Relaxed structures from a DFT study of an adlayer of N(CH3)3 on Al-terminated RuAl(100)

They can include metastable forms and reference structures, such as a clean host or a free molecule. Learned potentials proposed many of the starting structures, and made any amorphous part.

A slab (Al48C9H27N3Ru36), relaxed in rev-vdW-DF2 with the first 48 atoms held:
123
Lattice="10.7907 0 0 -4.1503 9.9606 0 0 0 27.5" pbc="T T F"
Al 0 0 6
Al 4.15 0.83 6
Al 8.3 1.66 6
Al 1.66 2.49 6
Al 5.81 3.32 6
Al -0.83 4.15 6
Al 3.32 4.98 6
Al 7.471 5.81 6
Al 0.83 6.64 6
Al 4.98 7.471 6
Al -1.66 8.3 6
Al 2.49 9.131 6
Ru 2.075 0.415 7.496
Ru 6.225 1.245 7.496
Ru -0.415 2.075 7.496
Ru 3.735 2.905 7.496
Ru 7.886 3.735 7.496
Ru 1.245 4.565 7.496
Ru 5.395 5.395 7.496
Ru -1.245 6.225 7.496
Ru 2.905 7.056 7.496
Ru 7.055 7.886 7.496
Ru 0.415 8.716 7.496
Ru 4.565 9.546 7.496
Al 0 0 8.993
Al 4.15 0.83 8.993
Al 8.3 1.66 8.993
Al 1.66 2.49 8.993
Al 5.81 3.32 8.993
Al -0.83 4.15 8.993
Al 3.32 4.98 8.993
Al 7.471 5.81 8.993
Al 0.83 6.64 8.993
Al 4.98 7.471 8.993
Al -1.66 8.3 8.993
Al 2.49 9.131 8.993
Ru 2.075 0.415 10.489
Ru 6.225 1.245 10.489
Ru -0.415 2.075 10.489
Ru 3.735 2.905 10.489
Ru 7.886 3.735 10.489
Ru 1.245 4.565 10.489
Ru 5.395 5.395 10.489
Ru -1.245 6.225 10.489
Ru 2.905 7.056 10.489
Ru 7.055 7.886 10.489
Ru 0.415 8.716 10.489
Ru 4.565 9.546 10.489
Al 4.15 0.83 11.964
Al 8.308 1.67 11.973
Al 1.66 2.492 11.971
Al 5.808 3.313 11.967
Al -0.831 4.151 11.966
Al 3.322 4.988 11.969
Al 7.473 5.809 11.972
Al 0.825 6.631 11.971
Al 4.979 7.472 11.964
Al -1.655 8.305 11.968
Al 2.491 9.129 11.969
Al 6.633 9.955 11.969
Ru 2.066 0.434 13.522
Ru 6.236 1.222 13.52
Ru -0.389 2.075 13.538
Ru 3.714 2.904 13.533
Ru 7.876 3.757 13.549
Ru 1.255 4.539 13.543
Ru 5.416 5.394 13.524
Ru -1.271 6.227 13.543
Ru 2.894 7.082 13.54
Ru 7.062 7.868 13.529
Ru 0.44 8.717 13.531
Ru 4.538 9.547 13.535
Al -0.829 4.15 14.747
Al 4.983 7.465 14.748
Al 4.151 0.828 14.759
Al 8.317 1.678 14.774
Al 5.796 3.291 14.75
Al 3.336 5.009 14.755
Al 0.814 6.613 14.757
Al -1.642 8.326 14.755
Al 6.622 9.942 14.759
Al 1.674 2.478 14.941
Al 7.457 5.819 14.939
Al 2.486 9.138 14.944
N 1.73 2.45 17.276
H 3.819 2.756 17.345
H 5.311 5.642 17.345
N 7.416 5.841 17.271
H 6.587 7.786 17.349
N 2.472 9.13 17.282
H 0.901 0.514 17.44
H 2.677 0.56 17.367
H 5.412 0.897 17.413
H 7.161 1.209 17.441
H -0.369 2.551 17.422
H 0.478 4.128 17.439
H 6.217 4.113 17.442
H 8.586 4.101 17.423
H 2.838 4.239 17.442
H -1.287 5.637 17.419
H 1.615 7.207 17.43
H 3.948 7.637 17.431
H -2.431 7.722 17.444
H 0.442 8.552 17.377
H 4.569 9.314 17.409
C 6.374 0.529 17.8
C 1.791 1.065 17.78
C 0.512 3.09 17.8
C 2.905 3.19 17.773
C 8.599 5.137 17.793
C 6.205 5.164 17.771
C 7.432 7.228 17.774
C 1.413 8.231 17.781
C 3.772 8.661 17.794
H 6.357 0.524 18.908
H 1.831 1.057 18.888
H 0.51 3.083 18.909
H 2.945 3.158 18.88
H 8.601 5.137 18.901
H 6.168 5.2 18.878
H 7.382 7.24 18.881
H 1.386 8.24 18.889
H 3.781 8.664 18.902

A slab (Al48C9H27N3Ru36), relaxed in rev-vdW-DF2 with the first 48 atoms held:
123
Lattice="10.7907 0 0 -4.1503 9.9606 0 0 0 27.5" pbc="T T F"
Al 0 0 6
Al 4.15 0.83 6
Al 8.3 1.66 6
Al 1.66 2.49 6
Al 5.81 3.32 6
Al -0.83 4.15 6
Al 3.32 4.98 6
Al 7.471 5.81 6
Al 0.83 6.64 6
Al 4.98 7.471 6
Al -1.66 8.3 6
Al 2.49 9.131 6
Ru 2.075 0.415 7.496
Ru 6.225 1.245 7.496
Ru -0.415 2.075 7.496
Ru 3.735 2.905 7.496
Ru 7.886 3.735 7.496
Ru 1.245 4.565 7.496
Ru 5.395 5.395 7.496
Ru -1.245 6.225 7.496
Ru 2.905 7.056 7.496
Ru 7.055 7.886 7.496
Ru 0.415 8.716 7.496
Ru 4.565 9.546 7.496
Al 0 0 8.993
Al 4.15 0.83 8.993
Al 8.3 1.66 8.993
Al 1.66 2.49 8.993
Al 5.81 3.32 8.993
Al -0.83 4.15 8.993
Al 3.32 4.98 8.993
Al 7.471 5.81 8.993
Al 0.83 6.64 8.993
Al 4.98 7.471 8.993
Al -1.66 8.3 8.993
Al 2.49 9.131 8.993
Ru 2.075 0.415 10.489
Ru 6.225 1.245 10.489
Ru -0.415 2.075 10.489
Ru 3.735 2.905 10.489
Ru 7.886 3.735 10.489
Ru 1.245 4.565 10.489
Ru 5.395 5.395 10.489
Ru -1.245 6.225 10.489
Ru 2.905 7.056 10.489
Ru 7.055 7.886 10.489
Ru 0.415 8.716 10.489
Ru 4.565 9.546 10.489
Al 10.789 0.002 11.964
Al 4.156 0.835 11.968
Al 8.302 1.658 11.969
Al 1.652 2.484 11.969
Al 5.81 3.321 11.964
Al -0.822 4.16 11.973
Al 3.32 4.982 11.97
Al 7.468 5.803 11.967
Al 0.829 6.641 11.966
Al 4.982 7.478 11.969
Al -1.658 8.299 11.972
Al 2.485 9.121 11.971
Ru 2.082 0.398 13.528
Ru 6.25 1.246 13.53
Ru -0.442 2.076 13.536
Ru 3.726 2.925 13.523
Ru 7.896 3.712 13.519
Ru 1.272 4.566 13.537
Ru 5.375 5.394 13.532
Ru -1.255 6.247 13.549
Ru 2.915 7.029 13.543
Ru 7.076 7.885 13.524
Ru 0.389 8.717 13.543
Ru 4.554 9.572 13.54
Al 7.456 5.781 14.749
Al 0.832 6.64 14.747
Al -4.147 9.955 14.747
Al 4.168 0.856 14.754
Al 1.642 2.472 14.76
Al 5.812 3.318 14.758
Al -0.814 4.168 14.773
Al 4.996 7.5 14.755
Al 2.474 9.104 14.758
Al 8.295 1.668 14.943
Al 3.334 4.968 14.941
Al -1.673 8.31 14.939
H 1.585 0.305 17.346
N 8.278 1.661 17.279
N 3.393 4.941 17.274
H 5.48 5.26 17.342
H 6.975 8.108 17.342
N -1.714 8.331 17.269
H 9.71 0.125 17.426
H 3.358 0.262 17.441
H 6.232 1.142 17.368
H -0.412 1.784 17.411
H 2.577 3 17.438
H 4.352 3.058 17.365
H 7.124 3.427 17.406
H 8.882 3.682 17.441
H 1.294 5.03 17.421
H -0.526 6.603 17.422
H 2.131 6.612 17.437
H 7.898 6.59 17.439
H 4.49 6.737 17.438
H 0.377 8.149 17.414
H 3.214 9.725 17.432
C 7.192 0.796 17.778
C 9.563 1.153 17.792
C 8.071 3.028 17.796
C 3.464 3.557 17.779
C 2.172 5.575 17.799
C 4.564 5.69 17.77
C -2.917 7.64 17.768
C -0.523 7.64 17.79
C -1.713 9.718 17.771
H 7.162 0.809 18.886
H 9.57 1.153 18.901
H 8.052 3.024 18.904
H 3.503 3.55 18.886
H 2.17 5.568 18.907
H 4.605 5.658 18.877
H -0.52 7.642 18.898
H -2.954 7.676 18.876
H -1.763 9.729 18.879

A slab (Al48C12H36N4Ru36), relaxed in rev-vdW-DF2 with the first 48 atoms held:
136
Lattice="10.7907 0 0 -4.1503 9.9606 0 0 0 27.5" pbc="T T F"
Al 0 0 6
Al 4.15 0.83 6
Al 8.3 1.66 6
Al 1.66 2.49 6
Al 5.81 3.32 6
Al -0.83 4.15 6
Al 3.32 4.98 6
Al 7.471 5.81 6
Al 0.83 6.64 6
Al 4.98 7.471 6
Al -1.66 8.3 6
Al 2.49 9.131 6
Ru 2.075 0.415 7.496
Ru 6.225 1.245 7.496
Ru -0.415 2.075 7.496
Ru 3.735 2.905 7.496
Ru 7.886 3.735 7.496
Ru 1.245 4.565 7.496
Ru 5.395 5.395 7.496
Ru -1.245 6.225 7.496
Ru 2.905 7.056 7.496
Ru 7.055 7.886 7.496
Ru 0.415 8.716 7.496
Ru 4.565 9.546 7.496
Al 0 0 8.993
Al 4.15 0.83 8.993
Al 8.3 1.66 8.993
Al 1.66 2.49 8.993
Al 5.81 3.32 8.993
Al -0.83 4.15 8.993
Al 3.32 4.98 8.993
Al 7.471 5.81 8.993
Al 0.83 6.64 8.993
Al 4.98 7.471 8.993
Al -1.66 8.3 8.993
Al 2.49 9.131 8.993
Ru 2.075 0.415 10.489
Ru 6.225 1.245 10.489
Ru -0.415 2.075 10.489
Ru 3.735 2.905 10.489
Ru 7.886 3.735 10.489
Ru 1.245 4.565 10.489
Ru 5.395 5.395 10.489
Ru -1.245 6.225 10.489
Ru 2.905 7.056 10.489
Ru 7.055 7.886 10.489
Ru 0.415 8.716 10.489
Ru 4.565 9.546 10.489
Al 0 0 11.952
Al 4.157 0.829 11.967
Al 8.297 1.663 11.962
Al 1.672 2.51 11.97
Al 5.806 3.323 11.98
Al -0.833 4.155 11.969
Al 3.32 4.98 11.974
Al 7.474 5.806 11.969
Al 0.834 6.638 11.98
Al 4.968 7.45 11.97
Al -1.657 8.297 11.962
Al 2.483 9.131 11.967
Ru 2.064 0.422 13.499
Ru 6.228 1.264 13.538
Ru -0.405 2.069 13.506
Ru 7.869 3.725 13.535
Ru -1.229 6.235 13.535
Ru 7.045 7.891 13.506
Ru 0.412 8.697 13.538
Ru 4.576 9.538 13.499
Ru 3.758 2.903 13.559
Ru 1.233 4.586 13.558
Ru 5.407 5.375 13.558
Ru 2.882 7.057 13.56
Al 0 0 14.79
Al 4.14 0.807 14.754
Al 8.319 1.645 14.771
Al 1.67 2.502 14.783
Al -0.848 4.137 14.761
Al 3.32 4.98 14.759
Al 7.487 5.824 14.761
Al 4.97 7.459 14.783
Al -1.679 8.316 14.771
Al 2.5 9.153 14.754
Al 5.825 3.309 14.955
Al 0.815 6.651 14.955
N 5.883 3.248 17.241
N 0.754 6.71 17.24
H 6.456 1.214 17.322
H 0.183 8.744 17.322
H 4.696 1.511 17.394
H 7.992 3.096 17.357
H 1.708 4.827 17.4
H 7.356 4.758 17.391
H 4.926 5.129 17.401
H -0.721 5.202 17.389
H -1.355 6.864 17.356
H 1.943 8.446 17.394
H 3.834 3.699 17.469
H 2.802 6.257 17.471
H 1.699 0.477 17.669
C 5.678 1.872 17.735
H -0.061 2.137 17.705
C 7.183 3.732 17.747
C -0.547 6.228 17.746
H 6.684 7.812 17.713
C 0.96 8.086 17.734
H 4.927 9.475 17.678
C 4.808 4.104 17.782
C 1.827 5.852 17.781
C 2.011 0.809 18.673
C 0.274 2.457 18.706
C 6.349 7.494 18.714
C 4.615 9.145 18.682
H 3.096 0.647 18.77
H 5.71 1.852 18.843
N 1.705 2.222 18.849
H 0.059 3.529 18.82
H 6.561 6.421 18.83
H 0.928 8.105 18.842
H 3.531 9.309 18.78
H 7.193 3.716 18.855
H 4.851 4.116 18.889
H 1.783 5.84 18.888
H -0.557 6.243 18.854
N 4.919 7.731 18.859
H 1.501 0.172 19.433
H 5.127 9.781 19.441
H -0.32 1.904 19.471
H 6.945 8.046 19.479
C 2.179 2.697 20.138
C 4.444 7.258 20.149
H 3.264 2.534 20.222
H 1.981 3.775 20.239
H 4.639 6.179 20.25
H 3.359 7.424 20.233
H 1.686 2.175 20.992
H 4.939 7.779 21.002

A slab (Al48C12H36N4Ru36), relaxed in rev-vdW-DF2 with the first 48 atoms held:
136
Lattice="10.7907 0 0 -4.1503 9.9606 0 0 0 27.5" pbc="T T F"
Al 0 0 6
Al 4.15 0.83 6
Al 8.3 1.66 6
Al 1.66 2.49 6
Al 5.81 3.32 6
Al -0.83 4.15 6
Al 3.32 4.98 6
Al 7.471 5.81 6
Al 0.83 6.64 6
Al 4.98 7.471 6
Al -1.66 8.3 6
Al 2.49 9.131 6
Ru 2.075 0.415 7.496
Ru 6.225 1.245 7.496
Ru -0.415 2.075 7.496
Ru 3.735 2.905 7.496
Ru 7.886 3.735 7.496
Ru 1.245 4.565 7.496
Ru 5.395 5.395 7.496
Ru -1.245 6.225 7.496
Ru 2.905 7.056 7.496
Ru 7.055 7.886 7.496
Ru 0.415 8.716 7.496
Ru 4.565 9.546 7.496
Al 0 0 8.993
Al 4.15 0.83 8.993
Al 8.3 1.66 8.993
Al 1.66 2.49 8.993
Al 5.81 3.32 8.993
Al -0.83 4.15 8.993
Al 3.32 4.98 8.993
Al 7.471 5.81 8.993
Al 0.83 6.64 8.993
Al 4.98 7.471 8.993
Al -1.66 8.3 8.993
Al 2.49 9.131 8.993
Ru 2.075 0.415 10.489
Ru 6.225 1.245 10.489
Ru -0.415 2.075 10.489
Ru 3.735 2.905 10.489
Ru 7.886 3.735 10.489
Ru 1.245 4.565 10.489
Ru 5.395 5.395 10.489
Ru -1.245 6.225 10.489
Ru 2.905 7.056 10.489
Ru 7.055 7.886 10.489
Ru 0.415 8.716 10.489
Ru 4.565 9.546 10.489
Al 0 0 11.968
Al 4.147 0.835 11.962
Al 8.313 1.651 11.964
Al 1.662 2.495 11.98
Al 5.793 3.332 11.971
Al -0.824 4.149 11.962
Al 3.32 4.98 11.976
Al 7.464 5.812 11.962
Al 0.848 6.629 11.971
Al 4.978 7.466 11.98
Al -1.673 8.309 11.964
Al 2.493 9.126 11.962
Ru 2.076 0.436 13.532
Ru 6.23 1.253 13.506
Ru -0.397 2.083 13.535
Ru 7.88 3.727 13.505
Ru -1.24 6.234 13.505
Ru 7.037 7.878 13.535
Ru 0.41 8.708 13.506
Ru 4.564 9.525 13.532
Ru 3.715 2.893 13.558
Ru 1.242 4.542 13.56
Ru 5.398 5.418 13.56
Ru 2.925 7.067 13.559
Al 0 0 14.756
Al 4.167 0.817 14.771
Al 8.315 1.649 14.764
Al 5.798 3.328 14.781
Al -0.851 4.162 14.766
Al 3.32 4.98 14.756
Al 7.491 5.798 14.766
Al 0.842 6.632 14.781
Al -1.675 8.312 14.764
Al 2.473 9.144 14.771
Al 1.652 2.478 14.958
Al 4.988 7.482 14.957
H -0.409 1.815 17.341
N 1.612 2.438 17.251
N 5.028 7.523 17.251
H 7.045 8.159 17.341
H 1.546 0.326 17.367
H 3.178 1.028 17.412
H 3.475 3.423 17.435
H -0.158 3.576 17.406
H 2.028 4.498 17.436
H 4.622 5.461 17.436
H 6.806 6.396 17.405
H 3.171 6.529 17.434
H 3.455 8.926 17.41
H 5.083 9.636 17.366
H 6.412 1.426 17.545
H 7.776 3.45 17.582
H -1.181 6.563 17.552
H 0.273 8.522 17.571
C 0.234 2.607 17.749
C 6.408 7.362 17.749
C 2.144 1.16 17.761
C 2.439 3.539 17.785
C 4.207 6.418 17.785
C 4.49 8.799 17.76
C 6.089 1.65 18.575
C 7.434 3.627 18.616
C -0.855 6.343 18.582
C 0.576 8.259 18.598
H 5.072 1.255 18.712
H -0.897 5.255 18.733
N 6.096 3.087 18.798
H 7.427 4.711 18.798
N 0.505 6.818 18.785
H 1.607 8.607 18.756
H 2.124 1.149 18.869
H 0.218 2.579 18.857
H 2.425 3.524 18.893
H 4.221 6.433 18.894
H 6.423 7.39 18.857
H 4.508 8.81 18.868
H 6.764 1.114 19.287
H 8.17 3.166 19.32
H -1.574 6.817 19.295
H -0.084 8.806 19.316
C 5.575 3.415 20.115
C 1.001 6.436 20.096
H 4.551 3.026 20.22
H 5.548 4.508 20.246
H 0.973 5.341 20.203
H 2.042 6.771 20.216
H 6.194 2.983 20.936
H 0.399 6.879 20.925

A slab (Al48C12H36N4Ru36), relaxed in rev-vdW-DF2 with the first 48 atoms held:
136
Lattice="10.7907 0 0 -4.1503 9.9606 0 0 0 27.5" pbc="T T F"
Al 0 0 6
Al 4.15 0.83 6
Al 8.3 1.66 6
Al 1.66 2.49 6
Al 5.81 3.32 6
Al -0.83 4.15 6
Al 3.32 4.98 6
Al 7.471 5.81 6
Al 0.83 6.64 6
Al 4.98 7.471 6
Al -1.66 8.3 6
Al 2.49 9.131 6
Ru 2.075 0.415 7.496
Ru 6.225 1.245 7.496
Ru -0.415 2.075 7.496
Ru 3.735 2.905 7.496
Ru 7.886 3.735 7.496
Ru 1.245 4.565 7.496
Ru 5.395 5.395 7.496
Ru -1.245 6.225 7.496
Ru 2.905 7.056 7.496
Ru 7.055 7.886 7.496
Ru 0.415 8.716 7.496
Ru 4.565 9.546 7.496
Al 0 0 8.993
Al 4.15 0.83 8.993
Al 8.3 1.66 8.993
Al 1.66 2.49 8.993
Al 5.81 3.32 8.993
Al -0.83 4.15 8.993
Al 3.32 4.98 8.993
Al 7.471 5.81 8.993
Al 0.83 6.64 8.993
Al 4.98 7.471 8.993
Al -1.66 8.3 8.993
Al 2.49 9.131 8.993
Ru 2.075 0.415 10.489
Ru 6.225 1.245 10.489
Ru -0.415 2.075 10.489
Ru 3.735 2.905 10.489
Ru 7.886 3.735 10.489
Ru 1.245 4.565 10.489
Ru 5.395 5.395 10.489
Ru -1.245 6.225 10.489
Ru 2.905 7.056 10.489
Ru 7.055 7.886 10.489
Ru 0.415 8.716 10.489
Ru 4.565 9.546 10.489
Al 0 0 11.952
Al 4.157 0.829 11.967
Al 8.297 1.663 11.962
Al 1.672 2.51 11.97
Al 5.806 3.323 11.98
Al -0.833 4.155 11.969
Al 3.32 4.98 11.974
Al 7.474 5.806 11.968
Al 0.834 6.638 11.98
Al 4.968 7.45 11.97
Al -1.656 8.297 11.962
Al 2.483 9.131 11.967
Ru 2.065 0.422 13.5
Ru 6.229 1.264 13.538
Ru -0.405 2.069 13.506
Ru 7.87 3.726 13.535
Ru -1.229 6.235 13.535
Ru 7.045 7.891 13.506
Ru 0.412 8.697 13.538
Ru 4.576 9.538 13.5
Ru 3.759 2.903 13.56
Ru 1.233 4.586 13.558
Ru 5.407 5.375 13.558
Ru 2.882 7.058 13.559
Al 0 0 14.79
Al 4.14 0.807 14.754
Al 8.319 1.645 14.771
Al 1.671 2.502 14.783
Al -0.847 4.137 14.761
Al 3.32 4.98 14.759
Al 7.488 5.824 14.761
Al 4.97 7.459 14.783
Al -1.679 8.316 14.771
Al 2.5 9.153 14.754
Al 5.825 3.31 14.955
Al 0.815 6.651 14.955
N 5.887 3.252 17.24
N 0.756 6.711 17.241
H 6.46 1.219 17.322
H 0.182 8.743 17.322
H 4.699 1.516 17.396
H 7.996 3.103 17.355
H 1.714 4.83 17.399
H 7.358 4.764 17.39
H 4.929 5.134 17.398
H -0.715 5.199 17.391
H -1.353 6.86 17.357
H 1.942 8.448 17.395
H 3.838 3.702 17.471
H 2.806 6.262 17.47
H 1.712 0.461 17.669
C 5.682 1.877 17.735
H -0.04 2.128 17.705
C 7.186 3.737 17.746
C -0.543 6.226 17.747
H 6.688 7.814 17.72
C 0.96 8.086 17.735
H 4.932 9.478 17.68
C 4.811 4.109 17.781
C 1.832 5.855 17.781
C 2.027 0.793 18.672
C 0.298 2.448 18.704
C 6.352 7.498 18.721
C 4.619 9.15 18.684
H 3.111 0.625 18.768
H 5.715 1.858 18.843
N 1.728 2.208 18.846
H 0.088 3.522 18.817
H 6.564 6.425 18.838
H 0.927 8.106 18.843
H 3.535 9.315 18.78
H 7.197 3.722 18.854
H 4.856 4.123 18.888
H 1.789 5.842 18.888
H -0.553 6.242 18.855
N 4.922 7.736 18.864
H 1.515 0.16 19.434
H 5.13 9.787 19.443
H -0.297 1.9 19.472
H 6.947 8.05 19.485
C 2.207 2.682 20.134
H 3.291 2.513 20.216
H 2.015 3.762 20.233
C 4.446 7.266 20.154
H 3.361 7.432 20.238
H 4.641 6.187 20.258
H 1.711 2.164 20.989
H 4.941 7.789 21.006

A slab (Al48C12H36N4Ru36), relaxed in rev-vdW-DF2 with the first 48 atoms held:
136
Lattice="10.7907 0 0 -4.1503 9.9606 0 0 0 27.5" pbc="T T F"
Al 0 0 6
Al 4.15 0.83 6
Al 8.3 1.66 6
Al 1.66 2.49 6
Al 5.81 3.32 6
Al -0.83 4.15 6
Al 3.32 4.98 6
Al 7.471 5.81 6
Al 0.83 6.64 6
Al 4.98 7.471 6
Al -1.66 8.3 6
Al 2.49 9.131 6
Ru 2.075 0.415 7.496
Ru 6.225 1.245 7.496
Ru -0.415 2.075 7.496
Ru 3.735 2.905 7.496
Ru 7.886 3.735 7.496
Ru 1.245 4.565 7.496
Ru 5.395 5.395 7.496
Ru -1.245 6.225 7.496
Ru 2.905 7.056 7.496
Ru 7.055 7.886 7.496
Ru 0.415 8.716 7.496
Ru 4.565 9.546 7.496
Al 0 0 8.993
Al 4.15 0.83 8.993
Al 8.3 1.66 8.993
Al 1.66 2.49 8.993
Al 5.81 3.32 8.993
Al -0.83 4.15 8.993
Al 3.32 4.98 8.993
Al 7.471 5.81 8.993
Al 0.83 6.64 8.993
Al 4.98 7.471 8.993
Al -1.66 8.3 8.993
Al 2.49 9.131 8.993
Ru 2.075 0.415 10.489
Ru 6.225 1.245 10.489
Ru -0.415 2.075 10.489
Ru 3.735 2.905 10.489
Ru 7.886 3.735 10.489
Ru 1.245 4.565 10.489
Ru 5.395 5.395 10.489
Ru -1.245 6.225 10.489
Ru 2.905 7.056 10.489
Ru 7.055 7.886 10.489
Ru 0.415 8.716 10.489
Ru 4.565 9.546 10.489
Al 10.787 0.004 11.961
Al 4.166 0.817 11.969
Al 8.297 1.66 11.98
Al 1.644 2.499 11.966
Al 5.818 3.318 11.963
Al -0.83 4.153 11.972
Al 3.317 4.985 11.961
Al 7.486 5.798 11.969
Al 0.827 6.64 11.98
Al 4.964 7.479 11.966
Al -1.652 8.298 11.963
Al 2.49 9.133 11.972
Ru 2.083 0.422 13.516
Ru -0.434 2.066 13.536
Ru 3.732 2.897 13.492
Ru 7.883 3.716 13.548
Ru 5.403 5.402 13.516
Ru 2.886 7.046 13.536
Ru 7.052 7.877 13.492
Ru 0.412 8.697 13.548
Ru 6.245 1.255 13.554
Ru 1.247 4.588 13.551
Ru -1.226 6.235 13.554
Ru 4.568 9.568 13.551
Al 4.166 0.829 14.782
Al 1.648 2.5 14.765
Al 5.787 3.327 14.773
Al -0.834 4.142 14.753
Al 3.338 4.965 14.764
Al 7.486 5.81 14.782
Al 4.968 7.48 14.766
Al -1.683 8.307 14.773
Al 2.486 9.123 14.753
Al -4.132 9.945 14.763
Al 8.302 1.662 14.956
Al 0.831 6.643 14.956
N 8.307 1.634 17.256
N 0.831 6.618 17.256
H 6.512 0.536 17.436
H 10.161 0.631 17.417
H -0.515 2.405 17.37
H 2.895 2.935 17.434
H 8.171 3.749 17.381
H 0.531 4.534 17.362
H -0.968 5.527 17.435
H 2.682 5.611 17.419
H 2.801 7.384 17.371
H 6.239 7.927 17.433
H 0.701 8.734 17.38
H 3.863 9.509 17.362
H 6.617 2.88 17.458
H -0.855 7.87 17.455
C 7.56 0.466 17.765
H 2.089 0.707 17.843
C 9.691 1.563 17.765
C 7.67 2.857 17.78
C 0.08 5.453 17.765
H 5.405 5.702 17.822
C 2.214 6.544 17.766
C 0.197 7.843 17.779
H 4.332 3.533 18.287
H -3.115 8.503 18.303
C 3.418 2.934 18.404
C 6.755 7.912 18.407
C 2.554 0.755 18.841
N 3.755 1.572 18.779
C 5.868 5.737 18.822
N 7.076 6.543 18.772
H 7.593 0.439 18.873
H 9.697 1.581 18.873
H 7.713 2.864 18.888
H 0.113 5.426 18.872
H 2.219 6.562 18.874
H 0.239 7.85 18.887
H 6.117 4.712 19.131
H 2.766 3.43 19.165
H 6.101 8.407 19.168
H -1.337 9.696 19.158
H 5.12 6.14 19.548
H 1.805 1.157 19.566
C 4.486 1.535 20.034
H 5.4 2.143 19.952
C 7.801 6.489 20.03
H -2.069 7.088 19.956
H 4.777 0.5 20.269
H 8.082 5.45 20.258
H 3.886 1.93 20.889
H 7.202 6.883 20.885

A slab (Al48C12H36N4Ru36), relaxed in rev-vdW-DF2 with the first 48 atoms held:
136
Lattice="10.7907 0 0 -4.1503 9.9606 0 0 0 27.5" pbc="T T F"
Al 0 0 6
Al 4.15 0.83 6
Al 8.3 1.66 6
Al 1.66 2.49 6
Al 5.81 3.32 6
Al -0.83 4.15 6
Al 3.32 4.98 6
Al 7.471 5.81 6
Al 0.83 6.64 6
Al 4.98 7.471 6
Al -1.66 8.3 6
Al 2.49 9.131 6
Ru 2.075 0.415 7.496
Ru 6.225 1.245 7.496
Ru -0.415 2.075 7.496
Ru 3.735 2.905 7.496
Ru 7.886 3.735 7.496
Ru 1.245 4.565 7.496
Ru 5.395 5.395 7.496
Ru -1.245 6.225 7.496
Ru 2.905 7.056 7.496
Ru 7.055 7.886 7.496
Ru 0.415 8.716 7.496
Ru 4.565 9.546 7.496
Al 0 0 8.993
Al 4.15 0.83 8.993
Al 8.3 1.66 8.993
Al 1.66 2.49 8.993
Al 5.81 3.32 8.993
Al -0.83 4.15 8.993
Al 3.32 4.98 8.993
Al 7.471 5.81 8.993
Al 0.83 6.64 8.993
Al 4.98 7.471 8.993
Al -1.66 8.3 8.993
Al 2.49 9.131 8.993
Ru 2.075 0.415 10.489
Ru 6.225 1.245 10.489
Ru -0.415 2.075 10.489
Ru 3.735 2.905 10.489
Ru 7.886 3.735 10.489
Ru 1.245 4.565 10.489
Ru 5.395 5.395 10.489
Ru -1.245 6.225 10.489
Ru 2.905 7.056 10.489
Ru 7.055 7.886 10.489
Ru 0.415 8.716 10.489
Ru 4.565 9.546 10.489
Al 10.787 0.005 11.961
Al 4.165 0.817 11.968
Al 8.298 1.66 11.98
Al 1.644 2.499 11.966
Al 5.818 3.318 11.962
Al -0.83 4.153 11.972
Al 3.317 4.985 11.961
Al 7.486 5.798 11.968
Al 0.828 6.64 11.98
Al 4.965 7.479 11.966
Al -1.653 8.299 11.963
Al 2.49 9.133 11.972
Ru 2.082 0.422 13.516
Ru -0.434 2.066 13.538
Ru 3.731 2.898 13.494
Ru 7.883 3.716 13.548
Ru 5.402 5.402 13.516
Ru 2.886 7.047 13.538
Ru 7.051 7.878 13.494
Ru 0.412 8.696 13.549
Ru 6.245 1.256 13.552
Ru 1.247 4.587 13.551
Ru -1.225 6.236 13.552
Ru 4.567 9.568 13.551
Al 4.167 0.83 14.779
Al 1.649 2.5 14.768
Al 5.787 3.327 14.771
Al -0.836 4.144 14.753
Al 3.337 4.966 14.766
Al 7.487 5.81 14.779
Al 4.969 7.48 14.768
Al -1.684 8.308 14.772
Al 2.485 9.125 14.754
Al -4.134 9.947 14.765
Al 8.301 1.661 14.957
Al 0.831 6.641 14.957
N 8.296 1.638 17.255
N 0.825 6.617 17.257
H 6.575 0.429 17.431
H 10.218 0.767 17.409
H -0.585 2.542 17.381
H 8.02 3.737 17.366
H 0.677 4.516 17.367
H -0.89 5.399 17.431
H 2.75 5.753 17.413
H 2.731 7.528 17.383
H 0.538 8.714 17.368
H 3.987 9.499 17.364
H 6.524 2.763 17.474
H 3.1 3.167 17.466
H -0.954 7.733 17.478
H 6.386 8.154 17.472
H 2.372 0.882 17.744
C 7.624 0.425 17.764
C 9.681 1.658 17.766
C 7.58 2.817 17.778
C 0.159 5.401 17.765
H 5.708 5.856 17.755
C 2.21 6.642 17.769
C 0.103 7.793 17.78
C 3.518 3.158 18.486
H 4.394 3.822 18.498
C 6.797 8.159 18.495
H -3.134 8.843 18.511
C 2.765 0.913 18.774
N 3.911 1.804 18.84
C 6.092 5.9 18.788
H 7.654 0.404 18.872
H 9.684 1.666 18.874
H 7.637 2.834 18.885
H 0.186 5.38 18.873
H 2.211 6.652 18.877
N 7.217 6.817 18.86
H 0.161 7.809 18.887
H 6.416 4.892 19.084
H -1.083 9.858 19.064
H 2.756 3.571 19.191
H 6.019 8.559 19.192
H 1.941 1.234 19.458
H 5.256 6.204 19.465
C 4.536 1.761 20.151
H 5.414 2.425 20.169
C 7.832 6.795 20.176
H -2.096 7.478 20.197
H 4.872 0.737 20.373
H 8.188 5.779 20.407
H 3.844 2.084 20.965
H 7.127 7.108 20.982
